Relaxed structures: R3m BaTiO3(11-20) on P42/nmc HfO2(100)

3 cells of BaTiO3(11-20) on 4 of HfO2(100), with [2-201] along [010]; the film is strained by +5.0% and +2.9% in the plane and −1.3% along its normal. The learned potential PET-MAD placed the film on the substrate, for up to three pairs of terminations. DFT then relaxed up to 6 Å on each side of the interface, with the rest of the substrate held and the rest of the film rigid, and the same atoms of each slab alone.

The interface (21 Ba, 44 Hf, 151 O and 21 Ti atoms), relaxed in r2SCAN+rVV10:
237
Lattice="7.1284 0 0 0 10.3046 0 0 0 53.76" pbc="T T F"
O 1.782 0.911 7.424
O 5.346 0.911 7.424
O 1.782 6.063 7.424
O 5.346 6.063 7.424
O 1.781 3.343 7.489
O 5.345 3.343 7.489
O 1.781 8.495 7.489
O 5.345 8.495 7.489
Hf -0.001 2.046 7.764
Hf 3.564 2.046 7.764
Hf -0.001 7.199 7.764
Hf 3.564 7.199 7.764
Hf 1.782 4.676 9.029
Hf 5.347 4.676 9.029
Hf 1.782 9.829 9.029
Hf 5.347 9.829 9.029
O 0.001 0.693 9.276
O 3.565 0.693 9.276
O 3.563 3.313 9.323
O 7.128 3.313 9.323
O 0.001 5.846 9.276
O 3.565 5.846 9.276
O 3.563 8.465 9.323
O 7.128 8.465 9.323
O 1.781 4.135 11.089
O 5.345 4.135 11.089
O 1.781 9.288 11.089
O 5.345 9.288 11.089
O 1.783 1.568 11.245
O 5.347 1.568 11.245
O 1.783 6.72 11.245
O 5.347 6.72 11.245
Hf 0.002 2.522 11.255
Hf 3.566 2.522 11.255
Hf 0.002 7.675 11.255
Hf 3.566 7.675 11.255
Hf 1.782 0 12.929
Hf 5.346 0 12.929
O 0 1.038 12.929
O 3.564 1.038 12.929
O 0 3.615 12.929
O 3.564 3.615 12.929
Hf 1.782 5.152 12.929
Hf 5.346 5.152 12.929
O 0 6.191 12.929
O 3.564 6.191 12.929
O 0 8.767 12.929
O 3.564 8.767 12.929
O 1.782 1.538 14.711
O 5.346 1.538 14.711
Hf 0 2.576 14.711
Hf 3.564 2.576 14.711
O 1.782 4.114 14.711
O 5.346 4.114 14.711
O 1.782 6.69 14.711
O 5.346 6.69 14.711
Hf 0 7.729 14.711
Hf 3.564 7.729 14.711
O 1.782 9.266 14.711
O 5.346 9.266 14.711
Hf 1.782 0 16.493
Hf 5.346 0 16.493
O 0 1.038 16.493
O 3.564 1.038 16.493
O 0 3.615 16.493
O 3.564 3.615 16.493
Hf 1.782 5.152 16.493
Hf 5.346 5.152 16.493
O 0 6.191 16.493
O 3.564 6.191 16.493
O 0 8.767 16.493
O 3.564 8.767 16.493
O 1.782 1.538 18.275
O 5.346 1.538 18.275
Hf 0 2.576 18.275
Hf 3.564 2.576 18.275
O 1.782 4.114 18.275
O 5.346 4.114 18.275
O 1.782 6.69 18.275
O 5.346 6.69 18.275
Hf 0 7.729 18.275
Hf 3.564 7.729 18.275
O 1.782 9.266 18.275
O 5.346 9.266 18.275
Hf 1.782 0 20.057
Hf 5.346 0 20.057
O 0 1.038 20.057
O 3.564 1.038 20.057
O 0 3.615 20.057
O 3.564 3.615 20.057
Hf 1.782 5.152 20.057
Hf 5.346 5.152 20.057
O 0 6.191 20.057
O 3.564 6.191 20.057
O 0 8.767 20.057
O 3.564 8.767 20.057
O 5.335 1.571 21.706
Hf 0.034 2.534 21.823
Hf 3.581 2.55 21.774
O 5.391 4.088 21.85
Hf 3.551 7.736 21.809
Hf 7.125 7.748 21.804
O 1.749 9.266 21.776
O 1.835 1.513 21.866
O 1.715 4.163 21.857
O 5.34 6.673 21.868
O 5.376 9.244 21.873
O 1.768 6.702 22.049
O 7.096 0.984 23.427
O 3.485 3.58 23.536
O 0.168 8.78 23.637
O 3.403 8.762 23.564
O 3.663 0.971 23.69
O 0.065 3.624 23.677
Hf 5.316 4.891 23.694
Hf 1.783 10.233 23.686
Hf 5.401 10.11 23.792
Hf 1.81 4.975 23.944
O 3.699 6.127 23.971
O 6.872 6.143 24.089
O 5.311 8.58 25.156
O 1.687 1.272 25.311
Hf 3.564 2.304 25.279
Hf 0.009 2.444 25.319
Hf 3.439 7.644 25.34
O 5.59 1.123 25.438
O 5.162 3.781 25.398
Hf 0.144 7.736 25.382
O 2.017 3.769 25.553
O 1.737 6.429 25.567
O 1.851 8.952 25.606
O 4.176 6.886 27.106
O 3.818 1.697 27.238
O 6.961 2.987 27.24
O 6.719 8.124 27.305
Ba 4.341 4.306 28.069
Ba 6.443 0.602 28.267
Ti 5.273 7.73 28.44
O 6.726 5.484 28.502
Ba 1.762 7.381 28.521
O 4.273 9.234 28.518
Ti 3.02 0.894 28.669
Ti 0.515 3.943 28.685
O 1.729 2.112 28.788
O 1.979 4.789 29.656
O 1.757 9.875 29.722
O 4.229 6.57 29.841
O 6.528 3.148 29.948
O 6.54 8.29 29.944
O 4.18 1.433 29.953
Ti 0.575 9.377 31.145
O 6.613 0.511 31.194
Ti 3.082 5.875 31.187
O 1.896 7.253 31.217
Ti 5.328 2.507 31.318
O 4.238 3.944 31.285
Ba 6.572 5.874 31.256
Ba 4.168 9.226 31.281
Ba 1.797 2.392 31.353
O 1.745 4.772 32.641
O 4.164 6.504 32.606
O 1.784 9.971 32.567
O 4.165 1.405 32.675
O 6.498 3.075 32.663
O 6.515 8.255 32.687
Ba 6.556 0.668 34.038
Ti 3.011 0.772 34.037
O 1.856 2.19 34.039
Ba 4.18 4.103 34.038
Ti 0.635 4.207 34.037
O 6.608 5.625 34.039
Ba 1.804 7.537 34.038
Ti 5.387 7.642 34.037
O 4.232 9.06 34.039
O 4.13 1.376 35.422
O 1.754 4.811 35.422
O 6.506 8.245 35.422
O 6.508 3.089 35.45
O 4.132 6.524 35.45
O 1.756 9.959 35.45
O 6.608 0.473 36.829
Ba 1.804 2.385 36.827
Ti 5.387 2.489 36.827
O 4.232 3.908 36.829
Ba 6.556 5.82 36.827
Ti 3.011 5.924 36.827
O 1.856 7.343 36.829
Ba 4.18 9.255 36.827
Ti 0.635 9.359 36.827
O 4.132 1.372 38.239
O 6.506 3.093 38.211
O 1.756 4.807 38.239
O 4.13 6.528 38.211
O 6.508 8.242 38.239
O 1.754 9.963 38.211
Ba 6.556 0.668 39.617
Ti 3.011 0.772 39.616
O 1.856 2.19 39.618
Ba 4.18 4.103 39.617
Ti 0.635 4.207 39.616
O 6.608 5.625 39.618
Ba 1.804 7.537 39.617
Ti 5.387 7.642 39.616
O 4.232 9.06 39.618
O 4.13 1.376 41
O 6.508 3.089 41.029
O 1.754 4.811 41
O 4.132 6.524 41.029
O 6.506 8.245 41
O 1.756 9.959 41.029
O 6.611 0.481 42.438
Ba 1.781 2.381 42.367
Ti 5.379 2.499 42.44
O 4.235 3.916 42.438
Ba 6.533 5.815 42.367
Ti 3.003 5.934 42.44
O 1.859 7.351 42.438
Ba 4.157 9.25 42.367
Ti 0.626 9.369 42.44
O 4.127 1.379 43.665
O 1.751 4.814 43.665
O 6.503 8.249 43.665
O 6.43 3.004 43.911
O 4.054 6.439 43.911
O 1.678 9.874 43.911
Ti 3.113 0.839 45.076
O 1.766 2.148 45.125
Ti 0.737 4.274 45.076
O 6.518 5.582 45.125
Ti 5.489 7.709 45.076
O 4.142 9.017 45.125
Ba 6.512 0.617 45.297
Ba 4.136 4.051 45.297
Ba 1.76 7.486 45.297
O 4.185 1.401 46.32
O 1.809 4.836 46.32
O 6.561 8.271 46.32

The strained slab of R3m BaTiO3(11-20) alone (21 Ba, 63 O and 21 Ti atoms), relaxed in r2SCAN+rVV10:
105
Lattice="7.1284 0 0 0 10.3046 0 0 0 33.6" pbc="T T F"
O 1.378 4.424 7.263
O 4.565 1.514 7.354
O 6.714 8.463 7.401
Ba 6.863 0.711 8.337
Ba 3.797 3.929 8.255
O 4.117 9.033 8.408
Ti 3.524 0.678 8.476
O 2.095 1.79 8.493
O 6.356 5.905 8.521
Ba 1.838 7.551 8.476
Ti 5.604 7.781 8.54
Ti 0.396 4.469 8.669
O 6.482 3.11 9.641
O 3.967 6.482 9.8
O 1.668 4.907 9.914
O 1.733 9.744 9.879
O 4.343 1.273 10.011
O 6.449 8.314 10.039
Ba 1.831 2.34 11.23
Ti 5.389 2.485 11.2
O 4.209 3.865 11.155
Ti 2.961 5.942 11.238
O 6.705 0.555 11.251
Ba 6.463 5.863 11.347
O 1.786 7.332 11.296
Ba 4.168 9.241 11.32
Ti 0.65 9.374 11.284
O 6.528 3.132 12.548
O 4.137 6.529 12.611
O 4.16 1.405 12.697
O 1.764 4.781 12.688
O 6.514 8.259 12.716
O 1.813 9.978 12.66
Ba 6.555 0.68 14.055
Ti 3.01 0.784 14.055
O 1.855 2.202 14.057
Ba 4.179 4.115 14.055
Ti 0.634 4.219 14.055
O 6.608 5.637 14.057
Ba 1.803 7.55 14.055
Ti 5.386 7.654 14.055
O 4.231 9.072 14.057
O 4.129 1.388 15.439
O 1.753 4.823 15.439
O 6.505 8.258 15.439
O 6.507 3.102 15.467
O 4.131 6.537 15.467
O 1.755 9.971 15.467
O 6.608 0.485 16.846
Ba 1.803 2.397 16.845
Ti 5.386 2.502 16.844
O 4.231 3.92 16.846
Ba 6.555 5.832 16.845
Ti 3.01 5.936 16.844
O 1.855 7.355 16.846
Ba 4.179 9.267 16.845
Ti 0.634 9.371 16.844
O 6.505 3.105 18.229
O 4.129 6.54 18.229
O 1.753 9.975 18.229
O 4.131 1.384 18.257
O 1.755 4.819 18.257
O 6.507 8.254 18.257
Ba 6.555 0.68 19.634
Ti 3.01 0.784 19.633
O 1.855 2.202 19.636
Ba 4.179 4.115 19.634
Ti 0.634 4.219 19.633
O 6.608 5.637 19.636
Ba 1.803 7.55 19.634
Ti 5.386 7.654 19.633
O 4.231 9.072 19.636
O 4.129 1.388 21.018
O 6.507 3.102 21.046
O 1.753 4.823 21.018
O 4.131 6.537 21.046
O 6.505 8.258 21.018
O 1.755 9.971 21.046
Ba 1.78 2.393 22.384
Ba 6.532 5.827 22.384
Ba 4.156 9.262 22.384
O 6.61 0.494 22.455
Ti 5.378 2.511 22.457
O 4.234 3.929 22.455
Ti 3.002 5.946 22.457
O 1.858 7.363 22.455
Ti 0.626 9.381 22.457
O 4.126 1.391 23.683
O 1.75 4.826 23.683
O 6.503 8.261 23.683
O 6.43 3.016 23.929
O 4.054 6.451 23.929
O 1.677 9.886 23.929
Ti 3.113 0.852 25.093
O 1.765 2.16 25.143
Ti 0.737 4.286 25.093
O 6.518 5.595 25.143
Ti 5.489 7.721 25.093
O 4.141 9.03 25.143
Ba 6.511 0.629 25.314
Ba 4.135 4.064 25.314
Ba 1.759 7.498 25.314
O 4.184 1.413 26.337
O 1.808 4.848 26.337
O 6.56 8.283 26.337
